Relaxed structures: P4/nmm NdOBr(001) on F-43m ScAuSn(100)

5 cells of NdOBr(001) on 4 of ScAuSn(100), with [2-10] along [01-1]; the film is strained by +0.8% and +0.8% in the plane and −1.2% along its normal. The learned potential PET-MAD placed the film on the substrate, for up to three pairs of terminations. DFT then relaxed up to 6 Å on each side of the interface, with the rest of the substrate held and the rest of the film rigid, and the same atoms of each slab alone.

The interface (28 Au, 30 Br, 30 Nd, 30 O, 28 Sc and 28 Sn atoms), relaxed in r2SCAN+rVV10:
174
Lattice="0 9.1215 0 -9.1215 0 0 0 0 60.48" pbc="T T F"
Au -0.004 2.28 7.918
Au -4.565 6.841 7.918
Sn -6.661 2.279 8.944
Sn -2.461 2.28 8.948
Sn -7.022 6.841 8.948
Sn -2.1 6.84 8.944
Sc -4.558 0.159 9.173
Sc -4.559 4.4 9.168
Sc -9.119 4.72 9.173
Sc -9.12 8.961 9.168
Au -6.843 0 10.7
Au -6.84 4.559 10.701
Au -2.282 4.561 10.7
Au -2.279 9.12 10.701
Sn -4.56 0.004 12.317
Sc -6.84 2.28 12.285
Sc -2.28 2.28 12.285
Sn -4.559 4.556 12.316
Sn 0.001 4.565 12.317
Sc -6.841 6.841 12.285
Sc -2.279 6.841 12.285
Sn -9.12 9.117 12.316
Au -4.561 2.28 13.902
Au 0 2.28 13.902
Au -4.561 6.841 13.902
Au 0 6.841 13.902
Sc -4.561 0 15.514
Sc 0 0 15.514
Sn -6.841 2.28 15.514
Sn -2.28 2.28 15.514
Sc -4.561 4.561 15.514
Sc 0 4.561 15.514
Sn -6.841 6.841 15.514
Sn -2.28 6.841 15.514
Au -6.841 0 17.127
Au -2.28 0 17.127
Au -6.841 4.561 17.127
Au -2.28 4.561 17.127
Sn -4.561 0 18.739
Sn 0 0 18.739
Sc -6.841 2.28 18.739
Sc -2.28 2.28 18.739
Sn -4.561 4.561 18.739
Sn 0 4.561 18.739
Sc -6.841 6.841 18.739
Sc -2.28 6.841 18.739
Au -4.561 2.28 20.352
Au 0 2.28 20.352
Au -4.561 6.841 20.352
Au 0 6.841 20.352
Sc -4.561 0 21.964
Sc 0 0 21.964
Sn -6.841 2.28 21.964
Sn -2.28 2.28 21.964
Sc -4.561 4.561 21.964
Sc 0 4.561 21.964
Sn -6.841 6.841 21.964
Sn -2.28 6.841 21.964
Au -6.841 0 23.577
Au -2.28 0 23.577
Au -6.841 4.561 23.577
Au -2.28 4.561 23.577
Sn -0.001 0.015 25.182
Sc -6.865 2.277 25.193
Sc -2.295 2.278 25.193
Sn -4.56 4.553 25.167
Sn 0 4.572 25.184
Sc -2.259 6.844 25.19
Sc -6.826 6.851 25.187
Sn -4.561 9.113 25.163
Au -4.593 2.256 26.753
Au -0.024 2.293 26.784
Au -4.541 6.833 26.757
Au -9.088 6.875 26.775
Sc -4.763 4.531 28.295
Sc -8.903 4.6 28.338
Sc -4.409 9.097 28.331
Sc -0.168 0.032 28.398
Sn -2.333 2.095 28.488
Sn -6.876 2.433 28.504
Sn -6.795 6.694 28.498
Sn -2.241 7.035 28.476
Au -2.307 4.575 29.489
Au -6.803 9.119 29.668
Br -8.92 8.759 31.949
Br -5.024 1.431 32.04
Br -1.389 3.296 32.14
Br -6.971 5.053 32.067
Br -3.385 6.912 32.105
Nd -2.404 0.531 33.642
Nd -7.866 2.376 33.63
Nd -0.576 6 33.638
Nd -6.032 7.821 33.608
Nd -4.221 4.189 33.651
O -6.958 0.53 34.751
O -0.563 1.443 34.791
O -3.307 2.36 34.801
O -6.042 3.269 34.796
O -8.775 4.188 34.816
O -2.397 5.096 34.806
O -5.14 6.008 34.804
O -7.871 6.93 34.766
O -1.48 7.833 34.791
O -4.228 8.742 34.803
Nd -5.139 1.442 35.956
Nd -1.48 3.267 35.966
Nd -6.959 5.104 35.963
Nd -3.309 6.923 35.964
Nd -8.773 8.746 35.951
Br -2.396 0.537 37.455
Br -7.869 2.361 37.455
Br -4.221 4.186 37.455
Br -0.572 6.01 37.455
Br -6.045 7.834 37.455
Br -5.133 1.45 39.534
Br -1.484 3.274 39.534
Br -6.957 5.098 39.534
Br -3.309 6.923 39.534
Br -8.781 8.747 39.534
Nd -2.397 0.538 41.035
Nd -7.869 2.362 41.035
Nd -4.221 4.186 41.035
Nd -0.572 6.011 41.035
Nd -6.045 7.835 41.035
O -6.957 0.537 42.201
O -0.573 1.45 42.199
O -3.308 2.362 42.201
O -6.046 3.275 42.199
O -8.781 4.186 42.201
O -2.398 5.099 42.199
O -5.133 6.01 42.201
O -7.871 6.923 42.199
O -1.484 7.835 42.201
O -4.222 8.748 42.199
Nd -5.132 1.452 43.364
Nd -1.483 3.276 43.364
Nd -6.956 5.1 43.364
Nd -3.308 6.925 43.364
Nd -8.78 8.749 43.364
Br -2.396 0.537 44.866
Br -7.869 2.361 44.866
Br -4.221 4.186 44.866
Br -0.572 6.01 44.866
Br -6.045 7.834 44.866
Br -5.133 1.45 46.945
Br -1.484 3.274 46.945
Br -6.957 5.098 46.945
Br -3.309 6.923 46.945
Br -8.781 8.747 46.945
Nd -2.397 0.54 48.462
Nd -7.87 2.364 48.462
Nd -4.221 4.188 48.462
Nd -0.573 6.013 48.462
Nd -6.045 7.837 48.462
O -6.953 0.538 49.692
O -0.569 1.451 49.69
O -3.304 2.362 49.692
O -6.042 3.275 49.69
O -8.777 4.186 49.692
O -2.393 5.099 49.69
O -5.129 6.011 49.692
O -7.866 6.924 49.69
O -1.48 7.835 49.692
O -4.217 8.748 49.69
Nd -5.131 1.45 50.913
Nd -1.483 3.274 50.913
Nd -6.956 5.099 50.913
Nd -3.307 6.923 50.913
Nd -8.78 8.747 50.913
Br -2.396 0.537 52.529
Br -7.869 2.361 52.529
Br -4.221 4.185 52.529
Br -0.572 6.01 52.529
Br -6.045 7.834 52.529

The strained slab of P4/nmm NdOBr(001) alone (30 Br, 30 Nd and 30 O atoms), relaxed in r2SCAN+rVV10:
90
Lattice="0 9.1215 0 -9.1215 0 0 0 0 34.56" pbc="T T F"
Br -5.141 1.472 7.1
Br -1.492 3.297 7.1
Br -6.965 5.121 7.1
Br -3.316 6.945 7.1
Br -8.79 8.77 7.1
Nd -2.404 0.561 8.702
Nd -7.877 2.386 8.702
Nd -4.229 4.21 8.702
Nd -0.58 6.034 8.702
Nd -6.053 7.858 8.702
O -6.965 0.561 9.863
O -0.58 1.473 9.863
O -3.316 2.385 9.863
O -6.053 3.297 9.863
O -8.789 4.21 9.863
O -2.404 5.122 9.863
O -5.141 6.034 9.863
O -7.877 6.946 9.863
O -1.492 7.858 9.863
O -4.229 8.77 9.863
Nd -5.141 1.473 11.03
Nd -1.492 3.297 11.03
Nd -6.965 5.122 11.03
Nd -3.317 6.946 11.03
Nd -8.789 8.77 11.03
Br -2.405 0.56 12.537
Br -7.877 2.385 12.537
Br -4.229 4.209 12.537
Br -0.58 6.033 12.537
Br -6.053 7.858 12.537
Br -5.141 1.473 14.615
Br -1.493 3.297 14.615
Br -6.966 5.122 14.615
Br -3.317 6.946 14.615
Br -8.79 8.77 14.615
Nd -2.405 0.561 16.116
Nd -7.878 2.385 16.116
Nd -4.229 4.21 16.116
Nd -0.581 6.034 16.116
Nd -6.053 7.858 16.116
O -6.965 0.561 17.282
O -0.582 1.474 17.281
O -3.317 2.385 17.282
O -6.055 3.298 17.281
O -8.789 4.209 17.282
O -2.406 5.122 17.281
O -5.141 6.034 17.282
O -7.879 6.946 17.281
O -1.492 7.858 17.282
O -4.23 8.771 17.281
Nd -5.14 1.475 18.446
Nd -1.492 3.299 18.446
Nd -6.965 5.123 18.446
Nd -3.316 6.948 18.446
Nd -8.789 8.772 18.446
Br -2.405 0.56 19.948
Br -7.877 2.385 19.948
Br -4.229 4.209 19.948
Br -0.58 6.033 19.948
Br -6.053 7.858 19.948
Br -5.141 1.473 22.026
Br -1.493 3.297 22.026
Br -6.966 5.122 22.026
Br -3.317 6.946 22.026
Br -8.79 8.77 22.026
Nd -2.405 0.563 23.543
Nd -7.878 2.387 23.543
Nd -4.229 4.212 23.543
Nd -0.581 6.036 23.543
Nd -6.054 7.86 23.543
O -6.961 0.561 24.773
O -0.577 1.474 24.772
O -3.313 2.385 24.773
O -6.05 3.298 24.772
O -8.785 4.21 24.773
O -2.401 5.123 24.772
O -5.137 6.034 24.773
O -7.874 6.947 24.772
O -1.488 7.858 24.773
O -4.226 8.771 24.772
Nd -5.14 1.473 25.994
Nd -1.491 3.297 25.994
Nd -6.964 5.122 25.994
Nd -3.316 6.946 25.994
Nd -8.788 8.77 25.994
Br -2.405 0.56 27.61
Br -7.877 2.384 27.61
Br -4.229 4.209 27.61
Br -0.58 6.033 27.61
Br -6.053 7.857 27.61
